Relaxed structures from a DFT study of Co at the Σ5 (310)[001] symmetric tilt grain boundary in fcc Cu

They can include metastable forms and reference structures, such as a clean host or a free molecule. Learned potentials proposed many of the starting structures, and made any amorphous part.

A periodic cell (CoCu159, net moment 1.9 μB), relaxed in r2SCAN with the first 24 atoms held:
160
Lattice="7.1513 5.6536 0 -7.1513 5.6536 0 0 0 23.2678" pbc="T T T"
Cu 0.894 0.896 0
Cu -4.469 4.713 0
Cu -0.894 4.713 0
Cu 2.682 4.714 0
Cu -2.682 6.549 0
Cu 0.894 6.549 0
Cu 4.47 6.549 0
Cu -0.894 10.367 0
Cu -2.681 3.13 1.147
Cu 0.894 3.131 1.147
Cu -2.682 8.784 1.147
Cu 0.894 8.784 1.147
Cu -0.894 1.404 1.563
Cu -4.469 7.059 1.563
Cu -0.894 7.058 1.563
Cu 2.682 7.058 1.563
Cu -0.894 1.404 21.704
Cu -4.469 7.059 21.704
Cu -0.894 7.058 21.704
Cu 2.682 7.058 21.704
Cu -2.681 3.13 22.12
Cu 0.894 3.131 22.12
Cu -2.682 8.784 22.12
Cu 0.894 8.784 22.12
Cu -6.257 5.357 2.099
Cu -2.682 5.358 2.1
Cu 0.894 5.358 2.099
Cu 4.47 5.357 2.099
Cu -4.469 3.697 2.705
Cu -0.893 3.697 2.706
Cu 2.682 3.697 2.706
Cu -0.893 9.351 2.705
Cu 0.894 1.957 3.29
Cu -2.682 7.611 3.29
Cu 0.895 7.611 3.29
Cu 4.47 7.611 3.29
Cu -4.469 5.935 3.829
Cu -0.893 5.935 3.829
Cu 2.684 5.935 3.829
Cu 6.259 5.935 3.828
Cu -2.681 4.244 4.391
Cu 0.896 4.245 4.39
Cu 4.471 4.244 4.39
Cu 0.895 9.897 4.39
Cu -0.891 2.546 4.972
Cu 2.684 2.546 4.972
Cu -0.891 8.199 4.972
Cu 2.685 8.2 4.972
Cu 0.893 0.846 5.539
Cu -2.68 6.501 5.538
Cu 0.896 6.502 5.538
Cu 4.473 6.499 5.539
Cu -4.468 4.813 6.092
Cu -0.89 4.814 6.092
Cu 2.687 4.814 6.092
Cu -0.891 10.465 6.094
Cu -2.678 3.113 6.657
Cu 0.895 3.113 6.657
Cu -2.679 8.769 6.66
Cu 0.895 8.77 6.66
Cu -0.891 1.413 7.245
Cu -4.468 7.069 7.239
Cu -0.89 7.073 7.24
Cu 2.688 7.07 7.238
Cu -6.257 5.381 7.806
Cu -2.679 5.377 7.798
Cu 0.9 5.377 7.798
Cu 4.476 5.381 7.805
Cu -4.462 3.702 8.338
Cu -0.889 3.697 8.337
Cu 2.682 3.701 8.338
Cu -0.889 9.36 8.352
Cu 0.897 1.965 8.929
Cu -2.68 7.613 8.921
Cu 0.901 7.613 8.921
Cu 4.474 7.619 8.928
Cu -0.889 5.939 9.513
Cu -4.463 5.958 9.529
Cu 2.685 5.958 9.529
Cu 6.26 5.964 9.563
Cu -2.681 4.26 10.07
Cu 0.902 4.259 10.07
Cu 4.466 4.252 10.055
Cu 0.907 9.908 10.058
Cu -0.89 2.544 10.488
Cu 2.688 2.53 10.486
Cu -0.888 8.144 10.48
Cu 2.686 8.184 10.487
Cu 0.891 0.954 11.634
Cu -4.472 4.77 11.632
Cu -0.889 4.783 11.632
Cu 2.697 4.769 11.632
Cu -2.689 6.602 11.637
Cu 0.911 6.6 11.635
Cu 4.482 6.61 11.639
Co -0.894 10.305 11.628
Cu -0.888 2.547 12.78
Cu 2.688 2.533 12.782
Cu -0.887 8.149 12.79
Cu 2.683 8.188 12.783
Cu -2.68 4.26 13.195
Cu 0.903 4.261 13.194
Cu 4.467 4.254 13.208
Cu 0.905 9.912 13.207
Cu -4.464 5.959 13.737
Cu 2.683 5.959 13.736
Cu 6.259 5.965 13.702
Cu -0.889 5.941 13.752
Cu 0.898 1.966 14.338
Cu -2.679 7.615 14.344
Cu 0.902 7.616 14.346
Cu 4.474 7.622 14.338
Cu -4.463 3.705 14.93
Cu -0.889 3.699 14.93
Cu 2.682 3.703 14.929
Cu -0.89 9.362 14.917
Cu -6.257 5.382 15.461
Cu -2.679 5.378 15.467
Cu 0.899 5.379 15.467
Cu 4.476 5.382 15.46
Cu -0.891 1.415 16.021
Cu -4.468 7.071 16.027
Cu -0.89 7.074 16.027
Cu 2.687 7.071 16.028
Cu -2.677 3.115 16.609
Cu 0.896 3.115 16.61
Cu -2.678 8.771 16.607
Cu 0.896 8.771 16.607
Cu -4.469 4.815 17.176
Cu -0.892 4.816 17.176
Cu 2.686 4.815 17.175
Cu -0.892 10.467 17.174
Cu 0.895 0.847 17.727
Cu -2.679 6.502 17.728
Cu 0.897 6.502 17.728
Cu 4.474 6.501 17.727
Cu -0.892 2.547 18.295
Cu 2.683 2.547 18.295
Cu -0.892 8.2 18.295
Cu 2.684 8.201 18.295
Cu -2.681 4.246 18.877
Cu 0.896 4.246 18.876
Cu 4.472 4.245 18.877
Cu 0.895 9.899 18.877
Cu -4.469 5.936 19.439
Cu -0.893 5.936 19.439
Cu 2.684 5.936 19.438
Cu 6.258 5.936 19.439
Cu 0.895 1.958 19.977
Cu -2.681 7.612 19.976
Cu 0.895 7.612 19.977
Cu 4.471 7.611 19.976
Cu -4.469 3.697 20.562
Cu -0.894 3.698 20.562
Cu 2.682 3.698 20.562
Cu -0.894 9.351 20.562
Cu -6.256 5.358 21.168
Cu -2.681 5.359 21.167
Cu 0.895 5.359 21.167
Cu 4.471 5.358 21.168

A periodic cell (CoCu159, net moment 2 μB), relaxed in r2SCAN with the first 24 atoms held:
160
Lattice="7.1513 5.6536 0 -7.1513 5.6536 0 0 0 23.2678" pbc="T T T"
Cu 0.894 0.896 0
Cu -4.469 4.713 0
Cu -0.894 4.713 0
Cu 2.682 4.714 0
Cu -2.682 6.549 0
Cu 0.894 6.549 0
Cu 4.47 6.549 0
Cu -0.894 10.367 0
Cu -2.681 3.13 1.147
Cu 0.894 3.131 1.147
Cu -2.682 8.784 1.147
Cu 0.894 8.784 1.147
Cu -0.894 1.404 1.563
Cu -4.469 7.059 1.563
Cu -0.894 7.058 1.563
Cu 2.682 7.058 1.563
Cu -0.894 1.404 21.704
Cu -4.469 7.059 21.704
Cu -0.894 7.058 21.704
Cu 2.682 7.058 21.704
Cu -2.681 3.13 22.12
Cu 0.894 3.131 22.12
Cu -2.682 8.784 22.12
Cu 0.894 8.784 22.12
Cu -6.257 5.358 2.099
Cu -2.681 5.358 2.099
Cu 0.894 5.358 2.099
Cu 4.47 5.357 2.099
Cu -4.469 3.697 2.706
Cu -0.893 3.697 2.706
Cu 2.682 3.698 2.706
Cu -0.893 9.351 2.706
Cu 0.894 1.957 3.29
Cu -2.681 7.611 3.291
Cu 0.895 7.611 3.29
Cu 4.47 7.611 3.29
Cu -4.468 5.935 3.828
Cu -0.893 5.935 3.828
Cu 2.683 5.936 3.828
Cu 6.259 5.936 3.828
Cu -2.681 4.244 4.391
Cu 0.894 4.245 4.391
Cu 4.471 4.245 4.389
Cu 0.896 9.898 4.391
Cu -0.892 2.546 4.972
Cu 2.684 2.546 4.972
Cu -0.891 8.2 4.972
Cu 2.685 8.2 4.973
Cu 0.897 0.847 5.538
Cu -2.68 6.5 5.539
Cu 0.895 6.501 5.538
Cu 4.471 6.501 5.539
Cu -4.465 4.814 6.094
Cu -0.892 4.814 6.094
Cu 2.684 4.814 6.091
Cu -0.89 10.468 6.091
Cu -2.679 3.115 6.66
Cu 0.895 3.115 6.658
Cu -2.679 8.77 6.655
Cu 0.897 8.768 6.658
Cu -0.89 1.416 7.24
Cu -4.465 7.071 7.24
Cu -0.891 7.07 7.241
Cu 2.685 7.069 7.24
Cu -6.25 5.38 7.802
Cu -2.678 5.38 7.807
Cu 0.894 5.38 7.802
Cu 4.473 5.378 7.802
Cu -4.464 3.701 8.342
Cu -0.891 3.701 8.342
Cu 2.686 3.705 8.337
Cu -0.889 9.358 8.337
Cu 0.9 1.962 8.924
Cu -2.677 7.624 8.921
Cu 0.896 7.616 8.924
Cu 4.474 7.616 8.927
Cu -4.46 5.958 9.539
Cu -0.894 5.958 9.538
Cu 2.685 5.955 9.528
Cu 6.263 5.955 9.528
Cu -2.677 4.253 10.074
Cu 0.9 4.254 10.06
Cu 4.475 4.26 10.071
Cu 0.898 9.908 10.06
Cu -0.885 2.523 10.486
Cu 2.689 2.535 10.484
Cu -0.891 8.189 10.485
Cu 2.683 8.177 10.486
Cu 0.91 0.951 11.632
Cu -4.472 4.753 11.632
Cu -0.88 4.751 11.631
Cu 2.681 4.772 11.632
Co -2.676 6.611 11.634
Cu 0.887 6.604 11.633
Cu 4.474 6.604 11.632
Cu -0.882 10.426 11.632
Cu -0.884 2.524 12.781
Cu 2.689 2.536 12.782
Cu -0.89 8.19 12.783
Cu 2.683 8.178 12.782
Cu -2.676 4.253 13.191
Cu 0.901 4.255 13.204
Cu 4.476 4.26 13.192
Cu 0.899 9.908 13.204
Cu -4.46 5.957 13.728
Cu -0.894 5.957 13.727
Cu 2.685 5.954 13.737
Cu 6.263 5.954 13.737
Cu 0.901 1.963 14.341
Cu -2.676 7.624 14.344
Cu 0.898 7.617 14.342
Cu 4.475 7.616 14.339
Cu -4.463 3.702 14.925
Cu -0.891 3.702 14.924
Cu 2.686 3.705 14.929
Cu -0.889 9.359 14.93
Cu -6.249 5.38 15.463
Cu -2.677 5.381 15.458
Cu 0.895 5.38 15.463
Cu 4.474 5.378 15.463
Cu -0.889 1.415 16.026
Cu -4.465 7.071 16.026
Cu -0.891 7.07 16.025
Cu 2.686 7.069 16.026
Cu -2.678 3.115 16.605
Cu 0.897 3.115 16.608
Cu -2.678 8.77 16.611
Cu 0.898 8.769 16.608
Cu -4.466 4.814 17.173
Cu -0.893 4.814 17.173
Cu 2.683 4.815 17.176
Cu -0.89 10.469 17.176
Cu 0.898 0.847 17.727
Cu -2.679 6.501 17.726
Cu 0.896 6.501 17.727
Cu 4.473 6.501 17.727
Cu -0.892 2.546 18.294
Cu 2.684 2.546 18.295
Cu -0.892 8.2 18.295
Cu 2.684 8.2 18.294
Cu -2.68 4.244 18.875
Cu 0.895 4.245 18.876
Cu 4.471 4.246 18.877
Cu 0.896 9.899 18.876
Cu -4.468 5.935 19.439
Cu -0.893 5.935 19.439
Cu 2.683 5.936 19.439
Cu 6.259 5.936 19.439
Cu 0.895 1.958 19.976
Cu -2.68 7.612 19.976
Cu 0.895 7.611 19.976
Cu 4.471 7.611 19.976
Cu -4.469 3.697 20.562
Cu -0.894 3.697 20.562
Cu 2.682 3.697 20.561
Cu -0.893 9.351 20.562
Cu -6.256 5.358 21.167
Cu -2.681 5.358 21.167
Cu 0.895 5.358 21.167
Cu 4.471 5.358 21.168

A slab (CoCu159, net moment 1.9 μB), relaxed in r2SCAN with the first 24 atoms held:
160
Lattice="7.1513 5.6536 0 -7.1513 5.6536 0 0 0 35.08" pbc="T T F"
Cu -0.896 1.426 16.55
Cu -4.472 7.081 16.55
Cu -0.896 7.08 16.55
Cu 2.679 7.08 16.55
Cu -2.684 3.153 16.962
Cu 0.891 3.153 16.962
Cu -2.684 8.807 16.962
Cu 0.891 8.807 16.962
Cu 0.891 0.918 18.105
Cu -4.472 4.739 18.09
Cu -0.896 4.739 18.09
Cu 2.679 4.74 18.09
Cu -2.684 6.572 18.105
Cu 0.891 6.572 18.105
Cu 4.467 6.572 18.105
Cu -0.896 10.393 18.09
Cu -2.684 3.146 19.253
Cu 0.891 3.147 19.253
Cu -2.684 8.8 19.253
Cu 0.891 8.8 19.253
Cu -0.896 1.416 19.671
Cu -4.472 7.071 19.671
Cu -0.896 7.07 19.671
Cu 2.679 7.07 19.671
Cu -4.465 4.874 6.497
Cu -0.89 4.873 6.497
Cu 2.686 4.874 6.497
Cu -0.89 10.527 6.497
Cu 0.898 0.873 7
Cu -2.677 6.527 7
Cu 0.898 6.527 7
Cu 4.474 6.527 7
Cu -0.89 2.56 7.476
Cu 2.686 2.56 7.477
Cu -0.89 8.214 7.477
Cu 2.686 8.214 7.476
Cu -2.677 4.226 8.012
Cu 0.898 4.226 8.012
Cu 4.474 4.227 8.012
Cu 0.898 9.88 8.012
Cu -4.466 5.981 8.635
Cu -0.89 5.981 8.635
Cu 2.685 5.981 8.635
Cu 6.261 5.981 8.635
Cu 0.897 2.028 9.193
Cu -2.679 7.681 9.193
Cu 0.897 7.681 9.193
Cu 4.473 7.681 9.193
Cu -4.467 3.709 9.75
Cu -0.892 3.709 9.75
Cu 2.684 3.709 9.75
Cu -0.891 9.363 9.75
Cu -6.255 5.392 10.312
Cu -2.679 5.392 10.312
Cu 0.896 5.392 10.312
Cu 4.472 5.392 10.312
Cu -0.892 1.436 10.883
Cu -4.467 7.09 10.884
Cu -0.892 7.089 10.883
Cu 2.684 7.09 10.884
Cu -2.68 3.132 11.454
Cu 0.896 3.132 11.454
Cu -2.68 8.786 11.454
Cu 0.895 8.786 11.454
Cu -4.468 4.827 12.017
Cu -0.892 4.827 12.017
Cu 2.684 4.827 12.017
Cu -0.892 10.481 12.017
Cu 0.895 0.862 12.578
Cu -2.681 6.516 12.578
Cu 0.895 6.516 12.578
Cu 4.471 6.516 12.578
Cu -0.893 2.562 13.144
Cu 2.683 2.562 13.145
Cu -0.893 8.216 13.145
Cu 2.682 8.216 13.145
Cu -2.683 4.261 13.718
Cu 0.893 4.261 13.718
Cu 4.469 4.261 13.718
Cu 0.893 9.914 13.718
Cu -4.471 5.954 14.285
Cu -0.895 5.954 14.284
Cu 2.68 5.954 14.284
Cu 6.256 5.954 14.284
Cu 0.892 1.977 14.824
Cu -2.683 7.63 14.824
Cu 0.892 7.631 14.824
Cu 4.468 7.631 14.824
Cu -4.472 3.717 15.404
Cu -0.896 3.718 15.403
Cu 2.68 3.718 15.404
Cu -0.896 9.371 15.403
Cu -6.259 5.379 16.005
Cu -2.684 5.379 16.005
Cu 0.892 5.379 16.005
Cu 4.468 5.379 16.005
Cu -6.26 5.373 20.2
Cu -2.685 5.373 20.199
Cu 0.891 5.373 20.199
Cu 4.467 5.373 20.2
Cu -4.473 3.713 20.801
Cu -0.897 3.713 20.801
Cu 2.68 3.712 20.802
Cu -0.896 9.366 20.802
Cu 0.891 1.97 21.392
Cu -2.683 7.623 21.393
Cu 0.892 7.624 21.394
Cu 4.468 7.623 21.392
Cu -4.47 5.945 21.932
Cu -0.894 5.945 21.931
Cu 2.681 5.945 21.932
Cu 6.257 5.944 21.932
Cu -2.681 4.255 22.486
Cu 0.893 4.255 22.486
Cu 4.469 4.256 22.488
Cu 0.894 9.91 22.488
Cu -0.894 2.559 23.068
Cu 2.681 2.56 23.067
Cu -0.894 8.215 23.07
Cu 2.682 8.215 23.066
Cu 0.894 0.861 23.636
Cu -2.682 6.513 23.636
Cu 0.893 6.513 23.636
Cu 4.468 6.515 23.636
Cu -4.468 4.822 24.195
Cu -0.894 4.822 24.195
Cu 2.678 4.822 24.194
Cu -0.895 10.476 24.197
Cu -2.681 3.127 24.762
Cu 0.893 3.127 24.762
Cu -2.684 8.781 24.765
Cu 0.895 8.781 24.764
Cu -0.894 1.437 25.336
Cu -4.471 7.095 25.332
Cu -0.894 7.096 25.334
Cu 2.683 7.095 25.332
Cu -6.256 5.41 25.892
Cu -2.683 5.412 25.892
Cu 0.894 5.412 25.892
Cu 4.468 5.41 25.891
Cu -4.469 3.712 26.444
Cu -0.892 3.712 26.442
Cu 2.684 3.712 26.444
Co -0.893 9.36 26.455
Cu 0.893 1.957 27.065
Cu -2.682 7.613 27.07
Cu 0.898 7.612 27.071
Cu 4.474 7.612 27.065
Cu -4.467 5.944 27.606
Cu -0.893 5.948 27.601
Cu 2.682 5.944 27.607
Cu 6.258 5.94 27.614
Cu -2.678 4.258 28.079
Cu 0.895 4.258 28.079
Cu 4.468 4.257 28.089
Cu 0.9 9.911 28.089
Cu -0.893 2.605 28.582
Cu 2.675 2.601 28.581
Cu -0.892 8.262 28.593
Cu 2.693 8.255 28.581

A slab (CoCu159, net moment 1.9 μB), relaxed in r2SCAN with the first 24 atoms held:
160
Lattice="7.1513 5.6536 0 -7.1513 5.6536 0 0 0 35.08" pbc="T T F"
Cu -0.896 1.426 16.55
Cu -4.472 7.081 16.55
Cu -0.896 7.08 16.55
Cu 2.679 7.08 16.55
Cu -2.684 3.153 16.962
Cu 0.891 3.153 16.962
Cu -2.684 8.807 16.962
Cu 0.891 8.807 16.962
Cu 0.891 0.918 18.105
Cu -4.472 4.739 18.09
Cu -0.896 4.739 18.09
Cu 2.679 4.74 18.09
Cu -2.684 6.572 18.105
Cu 0.891 6.572 18.105
Cu 4.467 6.572 18.105
Cu -0.896 10.393 18.09
Cu -2.684 3.146 19.253
Cu 0.891 3.147 19.253
Cu -2.684 8.8 19.253
Cu 0.891 8.8 19.253
Cu -0.896 1.416 19.671
Cu -4.472 7.071 19.671
Cu -0.896 7.07 19.671
Cu 2.679 7.07 19.671
Cu -4.465 4.872 6.497
Cu -0.89 4.872 6.497
Cu 2.686 4.872 6.497
Cu -0.89 10.526 6.497
Cu 0.899 0.872 7
Cu -2.677 6.525 7
Cu 0.898 6.525 7
Cu 4.474 6.525 7
Cu -0.89 2.559 7.477
Cu 2.686 2.559 7.477
Cu -0.89 8.212 7.477
Cu 2.686 8.212 7.477
Cu -2.678 4.225 8.012
Cu 0.898 4.225 8.012
Cu 4.474 4.225 8.012
Cu 0.898 9.879 8.012
Cu -4.466 5.98 8.635
Cu -0.89 5.98 8.635
Cu 2.685 5.98 8.636
Cu 6.261 5.98 8.635
Cu 0.897 2.026 9.193
Cu -2.679 7.68 9.193
Cu 0.897 7.68 9.193
Cu 4.473 7.68 9.193
Cu -0.892 3.708 9.75
Cu -4.467 3.708 9.75
Cu 2.684 3.708 9.75
Cu -0.891 9.362 9.75
Cu -6.255 5.391 10.312
Cu -2.68 5.391 10.312
Cu 0.896 5.391 10.312
Cu 4.472 5.391 10.312
Cu -0.892 1.435 10.884
Cu -4.467 7.088 10.883
Cu -0.892 7.088 10.884
Cu 2.684 7.088 10.884
Cu -2.68 3.131 11.454
Cu 0.895 3.131 11.454
Cu -2.68 8.785 11.454
Cu 0.896 8.784 11.454
Cu -4.468 4.826 12.017
Cu -0.892 4.826 12.017
Cu 2.683 4.826 12.017
Cu -0.892 10.479 12.017
Cu 0.895 0.861 12.578
Cu -2.681 6.515 12.578
Cu 0.895 6.514 12.578
Cu 4.471 6.515 12.578
Cu -0.893 2.561 13.145
Cu 2.682 2.561 13.145
Cu -0.893 8.214 13.145
Cu 2.682 8.215 13.145
Cu -2.683 4.26 13.718
Cu 0.893 4.26 13.718
Cu 4.469 4.26 13.718
Cu 0.894 9.914 13.718
Cu -4.471 5.953 14.285
Cu -0.896 5.953 14.285
Cu 2.68 5.953 14.285
Cu 6.256 5.953 14.285
Cu 0.892 1.976 14.824
Cu -2.683 7.63 14.825
Cu 0.892 7.63 14.824
Cu 4.468 7.63 14.825
Cu -4.472 3.717 15.404
Cu -0.896 3.717 15.403
Cu 2.679 3.717 15.403
Cu -0.896 9.371 15.403
Cu -6.259 5.379 16.005
Cu -2.684 5.379 16.006
Cu 0.892 5.379 16.005
Cu 4.468 5.379 16.006
Cu -6.261 5.373 20.2
Cu -2.685 5.373 20.2
Cu 0.892 5.373 20.2
Cu 4.467 5.372 20.2
Cu -4.472 3.713 20.801
Cu -0.897 3.713 20.801
Cu 2.68 3.712 20.802
Cu -0.897 9.365 20.802
Cu 0.892 1.97 21.392
Cu -2.683 7.623 21.393
Cu 0.893 7.623 21.392
Cu 4.468 7.624 21.391
Cu -4.47 5.944 21.932
Cu -0.894 5.944 21.932
Cu 2.682 5.944 21.931
Cu 6.257 5.944 21.931
Cu -2.682 4.255 22.489
Cu 0.894 4.255 22.488
Cu 4.47 4.255 22.491
Cu 0.894 9.909 22.488
Cu -0.893 2.561 23.064
Cu 2.682 2.559 23.066
Cu -0.894 8.212 23.067
Cu 2.681 8.215 23.064
Cu 0.894 0.859 23.636
Cu -2.682 6.511 23.637
Cu 0.893 6.512 23.636
Cu 4.469 6.515 23.636
Cu -4.471 4.82 24.196
Cu -0.893 4.821 24.196
Cu 2.682 4.822 24.196
Cu -0.896 10.476 24.196
Cu -2.682 3.125 24.763
Cu 0.894 3.126 24.762
Cu -2.682 8.777 24.765
Cu 0.893 8.78 24.761
Cu -0.892 1.443 25.332
Cu -4.471 7.09 25.333
Cu -0.892 7.09 25.333
Cu 2.681 7.097 25.332
Cu -6.262 5.41 25.893
Cu -2.682 5.41 25.892
Cu 0.899 5.41 25.893
Co 4.47 5.415 25.898
Cu -4.468 3.714 26.442
Cu -0.891 3.714 26.442
Cu 2.683 3.707 26.445
Cu -0.891 9.36 26.445
Cu 0.895 1.954 27.067
Cu -2.679 7.608 27.069
Cu 0.898 7.608 27.067
Cu 4.473 7.615 27.073
Cu -4.471 5.941 27.607
Cu -0.889 5.941 27.607
Cu 2.688 5.943 27.611
Cu 6.256 5.943 27.611
Cu 4.472 4.248 28.087
Cu -2.679 4.259 28.081
Cu 0.897 4.252 28.081
Cu 0.896 9.905 28.081
Cu -0.89 2.604 28.583
Cu 2.681 2.592 28.584
Cu -0.889 8.246 28.584
Cu 2.683 8.258 28.582

A slab (CoCu159, net moment 1.9 μB), relaxed in r2SCAN with the first 24 atoms held:
160
Lattice="7.1513 5.6536 0 -7.1513 5.6536 0 0 0 35.08" pbc="T T F"
Cu -0.896 1.426 16.55
Cu -4.472 7.081 16.55
Cu -0.896 7.08 16.55
Cu 2.679 7.08 16.55
Cu -2.684 3.153 16.962
Cu 0.891 3.153 16.962
Cu -2.684 8.807 16.962
Cu 0.891 8.807 16.962
Cu 0.891 0.918 18.105
Cu -4.472 4.739 18.09
Cu -0.896 4.739 18.09
Cu 2.679 4.74 18.09
Cu -2.684 6.572 18.105
Cu 0.891 6.572 18.105
Cu 4.467 6.572 18.105
Cu -0.896 10.393 18.09
Cu -2.684 3.146 19.253
Cu 0.891 3.147 19.253
Cu -2.684 8.8 19.253
Cu 0.891 8.8 19.253
Cu -0.896 1.416 19.671
Cu -4.472 7.071 19.671
Cu -0.896 7.07 19.671
Cu 2.679 7.07 19.671
Cu -4.465 4.872 6.497
Cu -0.89 4.872 6.497
Cu 2.686 4.872 6.497
Cu -0.89 10.526 6.497
Cu 0.898 0.872 7
Cu -2.677 6.526 7.001
Cu 0.898 6.526 7
Cu 4.474 6.526 7
Cu -0.89 2.559 7.477
Cu 2.686 2.559 7.477
Cu -0.89 8.213 7.477
Cu 2.686 8.213 7.477
Cu -2.677 4.225 8.012
Cu 0.898 4.225 8.012
Cu 4.474 4.225 8.012
Cu 0.898 9.879 8.012
Cu -4.466 5.98 8.636
Cu -0.89 5.98 8.636
Cu 2.685 5.98 8.636
Cu 6.261 5.98 8.636
Cu 0.897 2.026 9.193
Cu -2.679 7.68 9.193
Cu 0.897 7.68 9.193
Cu 4.473 7.68 9.193
Cu -4.467 3.708 9.75
Cu -0.892 3.708 9.75
Cu 2.684 3.708 9.75
Cu -0.891 9.362 9.75
Cu -6.255 5.391 10.312
Cu -2.68 5.391 10.312
Cu 0.896 5.391 10.312
Cu 4.472 5.391 10.312
Cu -0.892 1.435 10.884
Cu -4.467 7.089 10.884
Cu -0.892 7.088 10.884
Cu 2.684 7.088 10.884
Cu -2.68 3.131 11.454
Cu 0.896 3.131 11.454
Cu -2.68 8.785 11.454
Cu 0.895 8.785 11.454
Cu -4.468 4.826 12.017
Cu -0.892 4.826 12.017
Cu 2.683 4.826 12.017
Cu -0.892 10.479 12.018
Cu 0.895 0.861 12.578
Cu -2.681 6.515 12.578
Cu 0.895 6.515 12.578
Cu 4.471 6.515 12.579
Cu -0.893 2.561 13.145
Cu 2.683 2.561 13.145
Cu -0.893 8.215 13.145
Cu 2.682 8.215 13.145
Cu -2.683 4.26 13.718
Cu 0.893 4.26 13.718
Cu 4.469 4.26 13.718
Cu 0.893 9.914 13.718
Cu -4.471 5.953 14.285
Cu -0.896 5.953 14.285
Cu 2.68 5.953 14.285
Cu 6.256 5.953 14.285
Cu 0.892 1.977 14.824
Cu -2.683 7.63 14.825
Cu 0.892 7.63 14.824
Cu 4.468 7.63 14.825
Cu -4.472 3.717 15.404
Cu -0.896 3.717 15.404
Cu 2.679 3.717 15.404
Cu -0.896 9.371 15.403
Cu -6.259 5.379 16.005
Cu -2.684 5.379 16.005
Cu 0.892 5.379 16.005
Cu 4.468 5.379 16.005
Cu -6.26 5.373 20.2
Cu -2.685 5.372 20.2
Cu 0.891 5.373 20.2
Cu 4.467 5.373 20.199
Cu -4.472 3.713 20.801
Cu -0.897 3.713 20.801
Cu 2.679 3.712 20.802
Cu -0.897 9.366 20.802
Cu 0.892 1.969 21.392
Cu -2.683 7.622 21.392
Cu 0.892 7.622 21.392
Cu 4.468 7.624 21.392
Cu -4.47 5.944 21.932
Cu -0.895 5.944 21.932
Cu 2.682 5.944 21.931
Cu 6.256 5.944 21.931
Cu -2.682 4.256 22.488
Cu 0.894 4.255 22.487
Cu 4.469 4.253 22.488
Cu 0.893 9.909 22.487
Cu -0.894 2.56 23.065
Cu 2.681 2.559 23.066
Cu -0.894 8.213 23.065
Cu 2.682 8.214 23.065
Cu 0.892 0.859 23.636
Cu -2.683 6.513 23.64
Cu 0.894 6.513 23.636
Cu 4.469 6.512 23.635
Cu -4.471 4.821 24.195
Cu -0.894 4.821 24.195
Cu 2.68 4.822 24.195
Cu -0.895 10.475 24.195
Cu -2.682 3.124 24.761
Cu 0.891 3.127 24.761
Cu -2.683 8.781 24.764
Cu 0.894 8.78 24.761
Cu -0.895 1.44 25.331
Cu -4.472 7.094 25.333
Cu -0.892 7.094 25.333
Cu 2.683 7.094 25.331
Cu -6.259 5.412 25.892
Cu -2.682 5.407 25.891
Cu 0.894 5.412 25.892
Cu 4.469 5.41 25.893
Cu -4.469 3.71 26.443
Cu -0.892 3.71 26.443
Cu 2.68 3.715 26.445
Cu -0.891 9.368 26.446
Cu 0.898 1.959 27.067
Co -2.68 7.614 27.065
Cu 0.894 7.612 27.067
Cu 4.472 7.612 27.068
Cu -4.47 5.943 27.609
Cu -0.891 5.943 27.611
Cu 2.681 5.949 27.605
Cu 6.26 5.948 27.605
Cu -2.68 4.262 28.081
Cu 0.897 4.255 28.081
Cu 4.471 4.259 28.085
Cu 0.895 9.909 28.08
Cu -0.893 2.604 28.582
Cu 2.686 2.596 28.591
Cu -0.894 8.251 28.591
Cu 2.684 8.258 28.582
